Relaxed crystal structures

SrNbO3 (P-1), relaxed in r2SCAN:
{"group": "P-1", "cell": {"a": 6.19, "b": 6.368, "c": 6.568, "alpha": 51.56, "beta": 50.46, "gamma": 50.23}, "sites": [["Sr", "2i", 0.3737, 0.3635, 0.3536], ["Nb", "2i", 0.1978, 0.1393, 0.1386], ["O", "2i", 0.5796, 0.9662, 0.2028], ["O", "2i", 0.1781, 0.5359, 1.0009], ["O", "2i", 0.9502, 0.1685, 0.5832]]}

SrNbO3 (C2221), relaxed in r2SCAN:
{"group": "C222_1", "cell": {"a": 5.856, "b": 10.147, "c": 9.226}, "sites": [["Sr", "4a", 0.0258, 0, 0], ["Sr", "4b", 0, 0.3576, 0.25], ["Nb", "8c", 0.9579, 0.33, 0.6189], ["O", "4a", 0.5847, 0, 0], ["O", "8c", 0.1607, 0.2446, 0.4671], ["O", "4b", 0, 0.8334, 0.25], ["O", "8c", 0.2317, 0.4176, 0.7148]]}

SrNbO3 (Cmcm), relaxed in r2SCAN:
{"group": "Cmcm", "cell": {"a": 3.959, "b": 16.748, "c": 4.104}, "sites": [["Sr", "4c", 0, 0.1702, 0.25], ["Nb", "4c", 0, 0.4368, 0.25], ["O", "4c", 0, 0.3154, 0.25], ["O", "4c", 0, 0.5679, 0.25], ["O", "4c", 0, 0.9328, 0.25]]}

SrNbO3 (Cmcm), relaxed in r2SCAN:
{"group": "Cmcm", "cell": {"a": 4.007, "b": 32.557, "c": 4.097}, "sites": [["Sr", "4c", 0, 0.0876, 0.25], ["Sr", "4c", 0, 0.2085, 0.25], ["Nb", "4c", 0, 0.4701, 0.25], ["Nb", "4c", 0, 0.3456, 0.25], ["O", "4c", 0, 0.5366, 0.25], ["O", "4c", 0, 0.9657, 0.25], ["O", "4c", 0, 0.4057, 0.25], ["O", "4c", 0, 0.8448, 0.25], ["O", "4c", 0, 0.6552, 0.25], ["O", "4c", 0, 0.2834, 0.25]]}

SrNbO3 (P21/c), relaxed in r2SCAN:
{"group": "P2_1/c", "cell": {"a": 3.273, "b": 11.97, "c": 6.749, "beta": 89.55}, "sites": [["Sr", "4e", 0.3035, 0.813, 0.4228], ["Nb", "4e", 0.1657, 0.0496, 0.1616], ["O", "4e", 0.1987, 0.2008, 0.2837], ["O", "4e", 0.2524, 0.4866, 0.1786], ["O", "4e", 0.3151, 0.8961, 0.0164]]}

SrNbO3 (Cmcm), relaxed in r2SCAN:
{"group": "Cmcm", "cell": {"a": 4.017, "b": 64.968, "c": 4.062}, "sites": [["Sr", "4c", 0, 0.0447, 0.25], ["Sr", "4c", 0, 0.1081, 0.25], ["Sr", "4c", 0, 0.1698, 0.25], ["Sr", "4c", 0, 0.2294, 0.25], ["Nb", "4c", 0, 0.4847, 0.25], ["Nb", "4c", 0, 0.4224, 0.25], ["Nb", "4c", 0, 0.3603, 0.25], ["Nb", "4c", 0, 0.2982, 0.25], ["O", "4c", 0, 0.5181, 0.25], ["O", "4c", 0, 0.9825, 0.25], ["O", "4c", 0, 0.4527, 0.25], ["O", "4c", 0, 0.9217, 0.25], ["O", "4c", 0, 0.5782, 0.25], ["O", "4c", 0, 0.3915, 0.25], ["O", "4c", 0, 0.8601, 0.25], ["O", "4c", 0, 0.6398, 0.25], ["O", "4c", 0, 0.329, 0.25], ["O", "4c", 0, 0.7984, 0.25], ["O", "4c", 0, 0.7017, 0.25], ["O", "4c", 0, 0.2667, 0.25]]}
